Relaxed structures from a DFT study of GaCl3 adsorbed on Ru(0001), with a full layer of H in fcc hollows

They can include metastable forms and reference structures, such as a clean host or a free molecule. Learned potentials proposed many of the starting structures, and made any amorphous part.

A slab (Cl3GaH16Ru64), relaxed in r2SCAN+rVV10 with the first 32 atoms held:
84
Lattice="10.788 0 0 -5.394 9.3427 0 0 0 28" pbc="T T F"
Ru 0 1.557 5
Ru 2.697 1.557 5
Ru 5.394 1.557 5
Ru 8.091 1.557 5
Ru -1.349 3.893 5
Ru 1.349 3.893 5
Ru 4.045 3.893 5
Ru 6.743 3.893 5
Ru -2.697 6.229 5
Ru 0 6.229 5
Ru 2.697 6.229 5
Ru 5.394 6.229 5
Ru -4.045 8.564 5
Ru -1.349 8.564 5
Ru 1.349 8.564 5
Ru 4.045 8.564 5
Ru 1.349 0.779 7.126
Ru 4.045 0.779 7.126
Ru 6.743 0.779 7.126
Ru 9.44 0.779 7.126
Ru 0 3.114 7.126
Ru 2.697 3.114 7.126
Ru 5.394 3.114 7.126
Ru 8.091 3.114 7.126
Ru -1.349 5.45 7.126
Ru 1.349 5.45 7.126
Ru 4.045 5.45 7.126
Ru 6.743 5.45 7.126
Ru -2.697 7.786 7.126
Ru 0 7.786 7.126
Ru 2.697 7.786 7.126
Ru 5.394 7.786 7.126
Ru 0.006 1.552 9.228
Ru 2.698 1.552 9.245
Ru 5.398 1.554 9.231
Ru 8.097 1.556 9.227
Ru -1.347 3.884 9.23
Ru 1.352 3.893 9.232
Ru 4.05 3.89 9.214
Ru 6.751 3.888 9.243
Ru -2.692 6.229 9.231
Ru 0.003 6.225 9.234
Ru 2.7 6.23 9.246
Ru 5.401 6.226 9.231
Ru -4.043 8.565 9.231
Ru -1.344 8.56 9.231
Ru 1.36 8.564 9.23
Ru 4.049 8.562 9.228
Ru 1.37 0.773 11.336
Ru 4.053 0.772 11.338
Ru 6.726 0.774 11.325
Ru 0.018 3.13 11.325
Ru 2.704 3.115 11.333
Ru 5.395 3.112 11.334
Ru 8.094 3.125 11.336
Ru -1.343 5.442 11.336
Ru 1.353 5.447 11.343
Ru 4.053 5.444 11.333
Ru 6.751 5.446 11.338
Ru -2.692 7.785 11.338
Ru 0.012 7.783 11.336
Ru 2.694 7.769 11.337
Ru 5.412 7.762 11.324
Ru 9.447 0.775 11.427
H 6.698 2.324 12.348
H 8.107 0.092 12.362
H -1.281 2.282 12.36
H 4.045 2.33 12.372
H 1.376 2.381 12.353
H -2.695 4.692 12.375
H 0 4.66 12.382
H 2.71 4.675 12.376
H 5.408 4.658 12.373
H -4.037 7.012 12.38
H -1.34 7.003 12.365
H 1.334 6.986 12.378
H 4.088 6.96 12.353
H -2.663 9.326 12.376
H 0.016 9.338 12.381
H 5.32 9.304 12.361
Ga 9.452 0.766 14.162
Cl 0.724 1.061 14.797
Cl 8.161 2.391 14.809
Cl 3.29 8.173 14.793

A slab (Cl3GaH16Ru64), relaxed in rev-vdW-DF2 with the first 32 atoms held:
84
Lattice="10.8452 0 0 -5.4226 9.3922 0 0 0 28.1484" pbc="T T F"
Ru 0 1.565 5.027
Ru 2.711 1.565 5.027
Ru 5.423 1.565 5.027
Ru 8.134 1.565 5.027
Ru -1.356 3.914 5.027
Ru 1.356 3.914 5.027
Ru 4.066 3.914 5.027
Ru 6.779 3.914 5.027
Ru -2.711 6.262 5.027
Ru 0 6.262 5.027
Ru 2.711 6.262 5.027
Ru 5.423 6.262 5.027
Ru -4.066 8.609 5.027
Ru -1.356 8.609 5.027
Ru 1.356 8.609 5.027
Ru 4.066 8.609 5.027
Ru 1.356 0.783 7.164
Ru 4.066 0.783 7.164
Ru 6.779 0.783 7.164
Ru 9.49 0.783 7.164
Ru 0 3.131 7.164
Ru 2.711 3.131 7.164
Ru 5.423 3.131 7.164
Ru 8.134 3.131 7.164
Ru -1.356 5.479 7.164
Ru 1.356 5.479 7.164
Ru 4.066 5.479 7.164
Ru 6.779 5.479 7.164
Ru -2.711 7.827 7.164
Ru 0 7.827 7.164
Ru 2.711 7.827 7.164
Ru 5.423 7.827 7.164
Ru 0.009 1.561 9.29
Ru 2.716 1.561 9.278
Ru 5.426 1.563 9.278
Ru 8.14 1.562 9.279
Ru -1.351 3.911 9.264
Ru 1.36 3.912 9.279
Ru 4.073 3.905 9.278
Ru 6.779 3.91 9.292
Ru -2.709 6.258 9.28
Ru 0.005 6.263 9.29
Ru 2.717 6.26 9.279
Ru 5.427 6.26 9.282
Ru -4.058 8.612 9.278
Ru -1.349 8.608 9.277
Ru 1.357 8.607 9.279
Ru 4.07 8.605 9.28
Ru 1.347 0.776 11.395
Ru 6.806 0.781 11.383
Ru 9.496 0.778 11.397
Ru 0.003 3.131 11.393
Ru 2.707 3.146 11.384
Ru 5.436 3.142 11.396
Ru 8.141 3.127 11.392
Ru -1.352 5.474 11.392
Ru 1.364 5.476 11.397
Ru 4.075 5.471 11.395
Ru 6.783 5.476 11.401
Ru -2.715 7.805 11.384
Ru 0.014 7.81 11.394
Ru 2.715 7.823 11.396
Ru 5.432 7.826 11.395
Ru 4.074 0.779 11.481
H 5.43 0.067 12.423
H -1.339 2.343 12.44
H 4.005 2.306 12.425
H 6.831 2.335 12.425
H 1.347 2.386 12.422
H 0.005 4.699 12.439
H 2.723 4.687 12.447
H 5.432 4.718 12.446
H 8.137 4.685 12.442
H -4.059 7.049 12.448
H -1.377 7.007 12.425
H 1.384 7.026 12.444
H 4.075 7.039 12.434
H -2.649 9.359 12.424
H 2.713 9.384 12.446
H 5.407 9.38 12.443
Ga 4.084 0.782 14.265
Cl 2.001 1.079 14.889
Cl 5.383 2.445 14.874
Cl -0.548 8.223 14.882

A slab (Cl3GaH16Ru64), relaxed in vdW-DF2 with the first 32 atoms held:
84
Lattice="11.1785 0 0 -5.5893 9.6809 0 0 0 29.0136" pbc="T T F"
Ru 0 1.613 5.181
Ru 2.795 1.613 5.181
Ru 5.589 1.613 5.181
Ru 8.384 1.613 5.181
Ru -1.398 4.034 5.181
Ru 1.398 4.034 5.181
Ru 4.191 4.034 5.181
Ru 6.987 4.034 5.181
Ru -2.795 6.455 5.181
Ru 0 6.455 5.181
Ru 2.795 6.455 5.181
Ru 5.589 6.455 5.181
Ru -4.191 8.874 5.181
Ru -1.398 8.874 5.181
Ru 1.398 8.874 5.181
Ru 4.191 8.874 5.181
Ru 1.398 0.807 7.384
Ru 4.191 0.807 7.384
Ru 6.987 0.807 7.384
Ru 9.782 0.807 7.384
Ru 0 3.227 7.384
Ru 2.795 3.227 7.384
Ru 5.589 3.227 7.384
Ru 8.384 3.227 7.384
Ru -1.398 5.647 7.384
Ru 1.398 5.647 7.384
Ru 4.191 5.647 7.384
Ru 6.987 5.647 7.384
Ru -2.795 8.068 7.384
Ru 0 8.068 7.384
Ru 2.795 8.068 7.384
Ru 5.589 8.068 7.384
Ru 0.005 1.61 9.569
Ru 2.801 1.61 9.564
Ru 5.594 1.61 9.563
Ru 8.391 1.61 9.568
Ru -1.392 4.031 9.559
Ru 1.403 4.032 9.568
Ru 4.197 4.03 9.564
Ru 6.992 4.032 9.569
Ru -2.79 6.45 9.568
Ru 0.006 6.451 9.569
Ru 2.8 6.451 9.567
Ru 5.595 6.451 9.567
Ru -4.186 8.872 9.564
Ru -1.392 8.872 9.563
Ru 1.403 8.871 9.564
Ru 4.197 8.871 9.567
Ru 1.399 0.8 11.741
Ru 6.998 0.802 11.742
Ru 0.003 3.225 11.747
Ru 2.801 3.229 11.742
Ru 5.596 3.229 11.741
Ru 8.392 3.224 11.746
Ru -1.391 5.641 11.746
Ru 1.405 5.644 11.75
Ru 4.198 5.64 11.748
Ru -2.792 8.061 11.742
Ru 0.011 8.06 11.741
Ru 2.799 8.065 11.748
Ru 5.598 8.066 11.748
Ru 4.199 0.803 11.766
Ru 9.788 0.802 11.75
Ru 6.993 5.644 11.75
H 2.827 0.003 12.768
H 5.578 0.016 12.768
H -1.39 2.416 12.771
H 1.395 2.427 12.753
H 4.188 2.391 12.768
H 7.005 2.42 12.753
H -2.79 4.837 12.772
H 0.006 4.839 12.771
H 2.801 4.836 12.774
H 5.596 4.84 12.772
H -1.396 7.245 12.753
H -4.185 7.258 12.773
H 1.406 7.255 12.772
H 4.198 7.257 12.765
H -5.585 9.676 12.773
H 2.8 9.678 12.773
Ga 4.225 0.78 15.585
Cl 2.196 1.533 15.752
Cl 5.894 2.156 15.754
Cl -1.004 8.326 15.751
